Relaxed surfaces of Ca4CN4 (Pnma)

Miller indices refer to the conventional cell with roughly a = 11.4 Å, b = 3.6 Å, c = 13.8 Å. A slab's termination, or an adsorbate's site, needn't be the most stable one. Unless it was free, the lattice is the bulk crystal's, which may come from another functional.

A (100) slab (4 C, 16 Ca and 16 N atoms), relaxed in r2SCAN+rVV10:
36
Lattice="3.5729 0 0 0 13.7835 0 0 0 26.3191" pbc="T T F"
C 0.893 4.907 7.744
N 0.893 6.119 7.671
N 0.893 3.676 7.916
Ca 2.68 2.117 8.259
Ca 2.68 7.22 8.818
N 0.893 1.208 9.65
Ca 0.893 12.64 9.583
N 0.893 8.567 9.977
Ca 0.893 4.048 10.445
Ca 2.68 9.835 10.658
N 2.68 12.224 11.007
N 2.68 5.394 11.081
Ca 2.68 0.803 11.197
Ca 0.893 6.957 11.554
Ca 0.893 11.814 12.835
N 0.893 0.712 13.039
C 0.893 1.949 13.032
N 0.893 3.174 13.002
N 2.68 7.603 13.28
C 2.68 8.84 13.287
N 2.68 10.066 13.317
Ca 2.68 4.923 13.484
Ca 2.68 0.065 14.765
Ca 0.893 7.695 15.122
N 0.893 12.285 15.238
N 0.893 5.332 15.312
Ca 0.893 2.943 15.661
Ca 2.68 10.939 15.875
N 2.68 1.675 16.343
Ca 2.68 5.748 16.736
N 2.68 8.1 16.67
Ca 0.893 0.328 17.501
Ca 0.893 9.009 18.06
N 2.68 10.567 18.403
C 2.68 11.799 18.575
N 2.68 13.011 18.648

A (101) slab (8 C, 32 Ca and 32 N atoms), relaxed in r2SCAN+rVV10 with the first 38 atoms held:
72
Lattice="3.5729 0 0 0 17.7206 0 0 0 33.0603" pbc="T T F"
N 2.68 16.959 11.945
N 0.893 2.27 12.167
Ca 2.68 14.56 12.791
Ca 0.893 5.965 13.118
N 0.893 10.006 13.076
N 0.893 13.145 13.411
Ca 0.893 17.613 13.506
Ca 2.68 2.768 13.832
C 0.893 9.054 13.873
Ca 2.68 11.529 13.912
N 2.68 5.061 14.371
N 0.893 8.081 14.613
N 2.68 16.639 15.066
N 0.893 1.938 15.307
Ca 0.893 4.232 15.847
Ca 0.893 13.191 15.767
C 2.68 15.666 15.806
Ca 2.68 7.107 16.173
N 2.68 11.575 16.267
Ca 2.68 1.035 16.56
N 2.68 14.714 16.602
Ca 0.893 10.16 16.888
N 2.68 4.729 17.511
N 0.893 7.761 17.734
Ca 0.893 16.016 17.935
C 2.68 3.75 18.274
Ca 2.68 12.906 18.646
N 2.68 17.424 18.728
N 2.68 2.823 19.07
Ca 0.893 5.759 19.064
Ca 2.68 8.24 19.277
N 0.893 11.176 19.271
N 0.893 14.295 19.613
Ca 0.893 1.093 19.695
C 0.893 10.249 20.067
Ca 2.68 15.704 20.406
N 2.68 6.238 20.607
N 0.893 9.27 20.83
Ca 2.68 17.548 7.846
N 2.68 15.35 8.567
N 0.893 0.446 9.099
Ca 0.893 9.393 9.236
C 2.68 14.512 9.447
N 2.68 10.484 10.149
Ca 2.68 5.997 10.228
Ca 0.893 16.225 10.42
N 2.68 13.8 10.465
Ca 2.68 1.184 10.594
N 0.893 7.443 10.793
Ca 0.893 12.084 10.897
N 0.893 4.416 10.953
C 0.893 3.344 11.547
Ca 2.68 8.857 11.724
Ca 2.68 3.919 21.634
N 0.893 17.098 21.632
Ca 0.893 13.108 21.916
Ca 0.893 6.826 22.124
N 0.893 2.509 22.184
C 0.893 16.155 22.446
Ca 2.68 0.914 22.525
Ca 2.68 9.757 22.45
N 2.68 11.933 23.054
N 0.893 15.211 23.221
N 2.68 5.961 23.676
N 0.893 8.994 24.043
Ca 0.893 11.375 24.446
C 2.68 4.987 24.458
Ca 0.893 2.433 24.732
N 2.68 0.586 24.78
Ca 2.68 7.921 24.988
Ca 0.893 16.955 25.064
N 2.68 4.022 25.194

A (001) slab (4 C, 16 Ca and 16 N atoms), relaxed in r2SCAN+rVV10 with the first 12 atoms held:
36
Lattice="3.5729 0 0 0 11.1371 0 0 0 28.283" pbc="T T F"
N 2.68 0.639 12.191
N 0.893 4.951 12.204
Ca 0.893 2.264 12.663
C 2.68 8.398 12.66
Ca 2.68 5.358 13.694
N 2.68 8.434 13.881
N 2.68 2.865 14.402
Ca 2.68 10.927 14.589
C 2.68 2.829 15.623
Ca 0.893 7.833 15.62
N 2.68 6.207 16.092
N 0.893 10.52 16.079
N 0.893 3.41 7.616
Ca 0.893 5.694 7.796
C 0.893 3.019 8.759
Ca 2.68 8.94 8.956
N 2.68 6.301 9.115
N 0.893 10.293 9.385
Ca 2.68 0.832 9.679
N 0.893 2.625 9.961
Ca 2.68 4.272 10.61
Ca 0.893 6.85 10.802
N 2.68 8.39 11.424
Ca 0.893 10.293 11.67
Ca 0.893 4.725 16.613
N 2.68 2.822 16.859
Ca 0.893 1.281 17.481
Ca 2.68 9.841 17.673
N 0.893 8.193 18.322
Ca 2.68 6.401 18.604
N 0.893 4.724 18.898
N 2.68 0.732 19.168
Ca 2.68 3.372 19.327
C 0.893 8.587 19.524
Ca 0.893 0.125 20.487
N 0.893 8.979 20.667

A (201) slab (8 C, 32 Ca and 32 N atoms), relaxed in r2SCAN+rVV10 with the first 25 atoms held:
72
Lattice="3.5729 0 0 0 29.7317 0 0 0 25.5793" pbc="T T F"
Ca 0.893 11.624 10.99
N 2.68 20.909 11.245
N 0.893 26.016 11.447
N 2.68 29.276 11.461
N 0.893 4.651 11.663
Ca 2.68 13.936 11.918
C 0.893 3.509 12.148
Ca 2.68 24.787 12.382
N 0.893 2.363 12.572
N 2.68 11.633 12.607
Ca 0.893 28.053 12.631
Ca 2.68 9.092 12.717
Ca 2.68 18.583 12.673
N 0.893 16.746 12.767
Ca 2.68 5.865 12.906
N 0.893 7.557 12.898
Ca 0.893 21.765 12.899
C 0.893 15.627 13.258
N 0.893 14.469 13.703
Ca 2.68 0.976 13.781
N 0.893 19.63 14.003
N 2.68 22.882 14.068
Ca 0.893 11.804 14.291
N 2.68 28.043 14.369
C 2.68 26.885 14.813
Ca 0.893 4.994 7.813
Ca 2.68 1.321 7.907
C 0.893 27.966 8.204
N 0.893 29.198 8.167
N 0.893 26.749 8.414
N 0.893 2.581 8.831
Ca 2.68 13.509 8.808
N 2.68 5.803 8.981
N 2.68 11.26 9.163
C 2.68 10.105 9.594
Ca 0.893 24.69 9.571
Ca 0.893 19.498 9.862
Ca 2.68 3.82 10.07
Ca 2.68 27.435 10.115
Ca 0.893 7.176 10.173
N 2.68 9.017 10.161
N 0.893 14.026 10.21
N 2.68 18.05 10.2
Ca 0.893 16.511 10.28
N 2.68 23.206 10.316
Ca 0.893 0.8 10.64
C 2.68 22.039 10.744
N 2.68 5.207 15.059
Ca 0.893 3.717 15.247
Ca 0.893 7.012 15.26
Ca 2.68 20.793 15.254
Ca 0.893 23.984 15.289
N 2.68 25.754 15.321
N 0.893 1.342 15.418
N 2.68 8.641 15.618
Ca 2.68 14.87 15.551
C 2.68 9.844 15.775
N 2.68 11.083 15.878
Ca 0.893 18.251 15.984
N 2.68 16.851 16.719
Ca 2.68 0.792 16.853
N 0.893 13.875 16.952
N 0.893 20.521 16.99
Ca 0.893 27.447 16.973
C 0.893 21.709 17.276
N 0.893 22.934 17.484
Ca 2.68 12.598 17.588
N 2.68 28.533 17.85
Ca 0.893 15.955 17.951
Ca 2.68 24.409 18.483
N 0.893 25.902 18.898
Ca 2.68 27.243 19.642
